Relaxed surfaces of La3SbO7 (Cmcm)

Miller indices refer to the conventional cell with roughly a = 11.2 Å, b = 7.7 Å, c = 7.8 Å. A slab's termination, or an adsorbate's site, needn't be the most stable one. Unless it was free, the lattice is the bulk crystal's, which may come from another functional.

A (101) slab (24 La, 56 O and 8 Sb atoms), relaxed in r2SCAN with the first 34 atoms held:
88
Lattice="7.6188 0 0 0 13.6117 0 0 0 28.3946" pbc="T T F"
O 1.396 1.133 12.031
O 2.413 7.938 12.031
La 2.262 3.447 12.459
La 1.547 10.253 12.459
La 0 6.643 12.603
Sb 3.809 6.643 12.603
Sb 0 13.449 12.603
La 3.809 13.449 12.603
La 6.071 3.034 12.747
La 5.357 9.84 12.747
O 5.206 5.349 13.175
O 6.222 12.154 13.175
O 3.99 2.143 13.365
O 7.439 8.949 13.365
O 2.413 5.655 13.617
O 1.396 12.461 13.617
O 7.041 0.945 14.197
O 4.388 7.751 14.197
O 1.396 3.04 14.778
O 2.413 9.846 14.778
O 7.439 6.553 15.029
O 3.99 13.358 15.029
O 6.222 3.347 15.22
O 5.206 10.153 15.22
La 5.357 5.662 15.648
La 6.071 12.468 15.648
Sb 0 2.052 15.792
La 3.809 2.052 15.792
La 0 8.858 15.792
Sb 3.809 8.858 15.792
La 1.547 5.248 15.935
La 2.262 12.054 15.935
O 1.396 0.757 16.363
O 2.413 7.563 16.363
O 3.847 2.566 8.3
O 2.328 5.35 8.527
O 1.447 12.288 8.552
O 7.526 2.2 8.813
O 5.264 5.476 8.825
O 3.935 8.951 8.8
O 6.129 12.346 8.76
La 1.847 1.088 9.324
La 5.541 1.177 9.278
La 5.824 7.804 9.341
Sb 3.778 4.262 9.35
La 3.73 11.215 9.402
La 0.071 4.419 9.455
Sb 0.009 11.351 9.484
La 2.276 7.511 9.594
O 1.345 9.916 9.851
O 0.139 6.812 10.11
O 2.181 3.28 10.165
O 6.263 10.109 10.246
O 3.693 13.535 10.167
O 5.073 3.329 10.567
O 3.301 5.615 10.974
O 0.532 12.226 11.133
O 6.189 0.782 11.62
O 5.241 7.645 11.612
O 3.633 11.103 11.749
O 0.143 4.412 11.813
O 3.666 4.284 16.581
O 0.176 11.204 16.646
O 6.188 1.05 16.783
O 5.24 7.914 16.774
O 3.277 10.081 17.262
O 0.508 3.08 17.42
O 6.355 5.367 17.828
O 5.165 12.198 18.148
O 1.628 5.416 18.23
O 0.116 8.772 18.228
O 3.67 1.884 18.284
O 2.464 12.391 18.544
La 1.533 1.184 18.8
La 3.739 4.276 18.939
Sb 3.801 10.956 18.91
Sb 0.032 4.434 19.044
La 0.079 11.092 18.992
La 5.604 0.891 19.054
La 5.888 7.519 19.116
La 1.962 7.608 19.07
O 6.164 3.22 19.57
O 3.902 6.496 19.582
O 5.299 9.961 19.635
O 7.493 13.357 19.594
O 2.362 10.02 19.843
O 1.482 3.346 19.868
O 7.581 6.13 20.094

A (101) slab (24 La, 56 O and 8 Sb atoms), relaxed in r2SCAN with the first 36 atoms held:
88
Lattice="7.6188 0 0 0 13.6117 0 0 0 27.8139" pbc="T T F"
O 2.413 5.417 11.589
O 1.396 12.223 11.589
O 7.439 2.124 11.841
O 3.99 8.929 11.841
O 5.206 5.724 12.031
O 6.222 12.53 12.031
La 5.357 1.233 12.459
La 6.071 8.039 12.459
La 0 4.429 12.603
Sb 3.809 4.429 12.603
Sb 0 11.235 12.603
La 3.809 11.235 12.603
La 1.547 0.819 12.747
La 2.262 7.625 12.747
O 2.413 3.134 13.175
O 1.396 9.94 13.175
O 0.18 6.734 13.365
O 3.629 13.54 13.365
O 5.206 3.441 13.617
O 6.222 10.247 13.617
O 3.231 5.536 14.197
O 0.578 12.342 14.197
O 6.222 0.826 14.778
O 5.206 7.632 14.778
O 0.18 4.338 15.029
O 3.629 11.144 15.029
O 1.396 1.133 15.22
O 2.413 7.938 15.22
La 2.262 3.447 15.648
La 1.547 10.253 15.648
La 0 6.643 15.792
Sb 3.809 6.643 15.792
Sb 0 13.449 15.792
La 3.809 13.449 15.792
La 6.071 3.034 15.935
La 5.357 9.84 15.935
O 3.549 0.561 8.224
O 0.261 7.367 8.224
O 5.286 3.168 8.597
O 6.142 9.974 8.597
O 3.64 6.797 8.909
O 0.17 13.603 8.909
O 2.299 3.272 8.964
O 1.51 10.078 8.964
La 1.628 5.783 9.253
La 2.181 12.589 9.253
Sb 3.817 2.088 9.408
La 7.467 2.222 9.424
Sb 7.611 8.894 9.408
La 3.961 9.028 9.424
La 5.354 5.415 9.566
La 6.074 12.221 9.566
O 5.401 0.978 10.145
O 6.027 7.784 10.145
O 7.434 4.583 10.266
O 3.994 11.389 10.266
O 2.657 1.088 10.73
O 1.153 7.894 10.73
O 4.387 3.334 11.074
O 7.041 10.14 11.074
O 5.2 5.367 16.462
O 6.229 12.172 16.462
O 4.001 2.16 16.733
O 7.427 8.966 16.733
O 2.418 5.671 16.875
O 1.391 12.476 16.875
O 7.07 0.966 17.39
O 4.358 7.772 17.39
O 1.461 3.066 18.176
O 2.348 9.871 18.176
O 7.472 6.506 18.346
O 3.957 13.312 18.346
O 6.38 3.456 18.558
O 5.048 10.261 18.558
La 5.357 5.673 18.823
La 6.071 12.478 18.823
Sb 0.008 1.96 18.986
La 3.835 2.057 19.02
Sb 3.801 8.766 18.986
La 7.593 8.863 19.02
La 1.71 5.332 19.07
La 2.1 12.138 19.07
O 1.443 0.794 19.652
O 3.675 4.305 19.657
O 2.366 7.6 19.652
O 0.134 11.11 19.657
O 6.127 1.076 19.907
O 5.302 7.882 19.907

A (110) slab (12 La, 28 O and 4 Sb atoms), relaxed in r2SCAN with the first 17 atoms held:
44
Lattice="6.7646 0 0 0 7.7644 0 0 0 28.2318" pbc="T T F"
La 2.644 5.823 12.026
Sb 6.436 0 12.179
Sb 6.436 3.882 12.179
La 3.463 1.941 12.333
O 1.606 0.269 12.551
O 1.606 3.613 12.551
O 6.761 5.823 12.657
O 6.074 0.269 14.116
O 6.074 3.613 14.116
O 2.92 5.823 14.357
O 3.123 1.941 14.655
La 5.205 5.823 14.89
La 1.816 0 15.327
La 1.816 3.882 15.327
La 5.192 1.941 15.764
O 0.509 5.823 16
O 0.712 1.941 16.298
O 1.955 3.686 8.127
O 5.355 5.744 8.145
O 5.52 1.932 8.402
La 0.827 5.605 8.58
La 4.171 3.832 8.971
La 4.536 7.696 9.244
La 0.827 2.062 9.397
O 2.865 6.009 9.68
O 3.092 1.776 10.025
O 0.033 7.487 10.225
O 0.065 4.16 10.27
O 6.1 1.941 11.69
O 4.504 4.154 11.785
O 4.519 7.47 11.823
O 4.122 4.227 16.371
O 4.323 7.524 16.52
O 3.663 2.051 17.83
O 1.963 7.454 17.775
Sb 4.021 3.979 18.265
La 0.27 5.893 18.347
Sb 3.924 0.027 18.451
O 2.099 4.136 18.539
O 5.893 3.627 18.621
La 1.083 1.78 18.69
O 5.902 0.286 18.752
O 4.44 5.833 18.826
O 2.947 0.63 19.966

A (001) slab (12 La, 28 O and 4 Sb atoms), relaxed in r2SCAN with the first 22 atoms held:
44
Lattice="6.7646 0 0 -2.4741 6.2959 0 0 0 29.4966" pbc="T T F"
O 5.458 0.673 11.702
La 5.118 2.994 11.702
O 2.471 3.626 11.702
O -1.37 5.325 11.702
La 0.915 5.859 11.702
O 2.507 1.211 13.374
O 0.21 2.777 13.374
La 0 0 13.643
Sb 2.145 3.148 13.643
O 4.08 3.519 13.912
O 1.783 5.084 13.912
La 3.375 0.437 15.584
O 5.661 0.97 15.584
O 1.82 2.67 15.584
La -0.828 3.301 15.584
O -1.167 5.623 15.584
O 4.08 3.519 17.256
O 1.783 5.084 17.256
La 0 0 17.525
Sb 2.145 3.148 17.525
O 2.507 1.211 17.794
O 0.21 2.777 17.794
O 5.467 1.103 7.944
O 1.831 2.687 7.873
O -0.973 5.492 7.944
La 3.242 0.629 7.966
La -0.6 3.247 7.966
O 4.119 3.589 9.471
O 1.834 5.147 9.471
La 4.198 6.16 9.677
Sb 2.177 3.194 9.758
O 2.588 1.273 10.099
O 0.238 2.874 10.099
O 2.494 3.66 19.403
O 5.494 0.637 19.552
La 5.193 2.988 19.572
O -1.417 5.346 19.552
La 0.881 5.926 19.572
O 2.487 1.244 21.169
O 0.248 2.77 21.169
Sb 2.148 3.153 21.259
La 4.175 6.127 21.337
O 4.037 3.621 21.619
O 1.894 5.082 21.619

A (221) slab (24 La, 56 O and 8 Sb atoms), relaxed in r2SCAN with the first 33 atoms held:
88
Lattice="6.7646 0 0 2.4741 16.7565 0 0 0 27.2279" pbc="T T F"
O 1.783 5.534 11.417
La 5.118 11.467 11.567
O 6.975 13.098 11.994
O 6.798 1.026 12.204
O 2.471 11.23 12.152
O 2.983 2.778 12.333
La 4.29 4.83 12.439
Sb 2.145 13.208 12.439
O 5.597 6.882 12.545
O 1.783 8.634 12.674
O 8.584 15.187 12.725
O 4.08 13.318 12.884
La 5.937 14.949 13.31
O 6.798 4.126 13.461
La 7.666 6.465 13.573
O 4.501 0.438 13.655
O 5.394 10.591 13.728
Sb 6.436 0.049 13.898
La 4.29 8.428 13.898
O 3.186 6.264 14.068
O 4.08 16.417 14.14
La 7.68 10.391 14.222
O 8.548 12.73 14.335
La 2.644 1.906 14.485
O 4.501 3.537 14.911
O 6.761 1.669 15.07
O 6.798 8.222 15.121
O 2.983 9.974 15.25
Sb 6.436 3.647 15.356
La 4.29 12.025 15.356
O 5.597 14.077 15.462
O 6.11 5.626 15.643
O 8.548 15.829 15.591
O 3.617 2.714 7.237
O 7.032 2.959 7.522
O 7.902 13.058 7.929
Sb 1.992 2.634 8.134
O 5.741 9.106 8.205
La 5.197 4.244 8.443
La 7.054 10.854 8.364
La 3.343 12.853 8.483
O 4.461 14.829 8.711
O 6.997 5.836 8.917
O 2.384 4.12 9.297
O 3.9 6.229 9.326
O 2.492 10.686 9.384
O 5.484 12.222 9.377
La 6.682 14.421 9.44
O 1.948 1.456 9.62
Sb 2 6.1 9.621
O 7.942 16.459 9.665
O 1.62 7.986 9.832
La 5.689 7.937 9.99
La 3.345 15.992 10.383
O 5.403 3.474 10.526
O 2.537 13.67 10.556
O 6.963 10.01 10.787
Sb 2.144 9.608 10.981
La 4.394 1.062 11.105
O 5.575 15.906 11.233
O 4.047 9.189 11.283
La 0.895 3.146 11.4
O 1.617 3.762 15.776
La 3.44 5.418 16.271
O 4.483 7.707 16.448
O 6.667 11.507 16.392
La 7.681 13.845 16.505
O 3.059 1.095 16.597
Sb 6.409 7.213 16.824
La 4.432 15.715 16.8
O 1.603 6.922 16.894
O 6.142 3.191 17.287
La 2.711 8.963 17.317
O 3.314 13.431 17.348
La 5.291 0.695 17.511
O 4.481 10.596 17.749
O 6.595 15.384 17.767
O 6.874 8.868 17.99
La 2.02 2.391 18.14
Sb 6.474 10.743 18.141
O 0.757 0.419 18.232
O 5.79 6.159 18.317
O 3.149 4.494 18.407
O 1.649 10.988 18.558
O 4.166 2.037 19.128
La 3.55 12.239 19.125
La 5.118 4.104 19.181
O 5.856 11.858 19.554

A (101) slab (48 La, 112 O and 16 Sb atoms), relaxed in r2SCAN:
176
Lattice="13.6117 0 0 0 15.2376 0 0 0 28.3946" pbc="T T F"
O 0.342 11.497 8.275
O 7.148 15.169 8.275
O 9.9 1.503 8.497
O 3.094 9.925 8.497
O 6.688 3.913 8.74
O 3.391 5.266 8.725
O 10.197 6.162 8.725
O 13.494 7.515 8.74
O 3.243 12.852 8.743
O 10.049 13.814 8.743
O 3.123 2.301 8.864
O 9.929 9.127 8.864
O 6.824 11.432 8.965
O 0.018 15.234 8.965
O 0.419 3.297 9.129
O 7.225 8.131 9.129
La 12.574 13.204 9.231
La 5.768 13.462 9.231
Sb 8.841 0.05 9.324
La 5.63 1.96 9.261
La 12.57 5.502 9.339
La 5.764 5.926 9.339
La 12.436 9.468 9.261
Sb 2.036 11.379 9.324
La 9.09 11.626 9.403
La 2.284 15.039 9.403
La 12.07 1.629 9.492
La 8.943 3.755 9.5
Sb 2.234 3.929 9.472
Sb 9.04 7.499 9.472
La 2.137 7.673 9.5
La 5.264 9.799 9.492
O 4.578 0.024 10.107
O 11.384 11.404 10.107
O 7.809 1.604 10.181
O 11.276 3.697 10.191
O 4.471 7.731 10.191
O 1.003 9.824 10.181
O 1.214 5.485 10.318
O 8.02 5.943 10.318
O 1.148 12.784 10.48
O 7.954 13.881 10.48
O 10.129 0.521 10.968
O 3.323 10.907 10.968
O 2.814 3.5 11.301
O 9.62 7.928 11.301
O 5.376 5.222 11.587
O 12.182 6.207 11.587
O 2.134 0.182 11.713
O 8.94 11.246 11.713
O 5.366 12.894 11.652
O 12.172 13.772 11.652
O 5.467 2.376 11.816
O 12.273 9.052 11.816
O 12.536 1.358 11.915
O 8.919 3.65 11.902
O 2.114 7.778 11.902
O 5.73 10.07 11.915
La 8.058 1.549 12.489
La 1.136 2.157 12.546
La 7.942 9.271 12.546
La 1.252 9.879 12.489
La 11.261 11.431 12.513
La 4.455 15.235 12.513
Sb 11.198 0.005 12.571
Sb 4.377 3.826 12.592
La 11.213 3.846 12.631
La 4.407 7.582 12.631
Sb 11.183 7.602 12.592
Sb 4.392 11.423 12.571
La 7.661 5.416 12.748
La 0.856 6.012 12.748
La 7.598 13.003 12.692
La 0.792 13.662 12.692
O 3.073 12.769 13.2
O 9.879 13.897 13.2
O 3.237 5.324 13.264
O 10.043 6.104 13.264
O 13.499 11.585 13.326
O 6.693 15.081 13.326
O 13.551 3.956 13.385
O 6.745 7.473 13.385
O 10.284 1.472 13.563
O 3.478 9.956 13.563
O 3.38 2.473 13.66
O 10.185 8.956 13.66
O 5.604 4.29 14.152
O 12.409 7.138 14.152
O 5.469 11.909 14.242
O 12.275 14.757 14.242
O 0.887 1.337 14.734
O 7.693 10.091 14.734
O 7.594 2.337 14.832
O 0.788 9.091 14.832
O 11.133 11.574 15.009
O 4.327 15.091 15.009
O 11.185 3.966 15.069
O 4.379 7.462 15.069
O 7.835 12.943 15.131
O 1.03 13.723 15.131
O 8 5.15 15.195
O 1.194 6.278 15.195
La 3.411 13.035 15.647
La 10.217 13.631 15.647
La 3.475 5.385 15.703
La 10.281 6.044 15.703
La 3.13 1.652 15.849
Sb 6.68 3.804 15.824
Sb 13.486 7.624 15.824
La 9.936 9.776 15.849
Sb 6.695 11.445 15.802
La 13.471 11.465 15.764
La 6.665 15.201 15.764
Sb 13.501 15.221 15.802
La 9.82 2.26 15.906
La 13.424 3.812 15.882
La 6.618 7.616 15.882
La 3.014 9.168 15.906
O 8.959 0.159 16.493
O 5.342 2.451 16.48
O 12.148 8.977 16.48
O 2.153 11.269 16.493
O 12.411 1.433 16.579
O 5.606 9.995 16.579
O 2.132 3.628 16.681
O 5.707 5.275 16.743
O 12.512 6.153 16.743
O 8.938 7.801 16.681
O 5.696 12.84 16.808
O 12.502 13.825 16.808
O 1.453 0.31 17.094
O 8.258 11.119 17.094
O 7.75 3.288 17.427
O 0.944 8.14 17.427
O 9.925 5.166 17.914
O 3.119 6.263 17.914
O 9.859 13.104 18.077
O 3.053 13.562 18.077
O 6.602 0.112 18.204
O 10.069 2.205 18.213
O 3.263 9.223 18.213
O 13.408 11.316 18.204
O 13.3 3.785 18.287
O 6.494 7.643 18.287
La 8.935 0.054 18.895
La 5.808 2.18 18.902
La 12.614 9.248 18.902
La 2.129 11.374 18.895
Sb 8.838 11.548 18.923
Sb 2.033 15.118 18.923
La 1.982 4.008 18.992
La 8.788 7.421 18.992
La 12.248 1.849 19.133
Sb 9.037 3.76 19.071
Sb 2.231 7.668 19.071
La 5.442 9.579 19.133
La 12.114 13.121 19.056
La 5.308 13.545 19.056
La 12.11 5.585 19.164
La 5.304 5.843 19.164
O 3.848 0.512 19.265
O 10.654 10.916 19.265
O 4.248 3.813 19.43
O 11.054 7.615 19.43
O 1.144 1.508 19.53
O 7.95 9.92 19.53
O 7.829 5.233 19.652
O 1.023 6.195 19.652
O 4.384 11.532 19.655
O 7.681 12.884 19.669
O 0.875 13.781 19.669
O 11.19 15.134 19.655
O 7.978 2.307 19.897
O 1.172 9.122 19.897
O 10.73 3.878 20.12
O 3.924 7.55 20.12
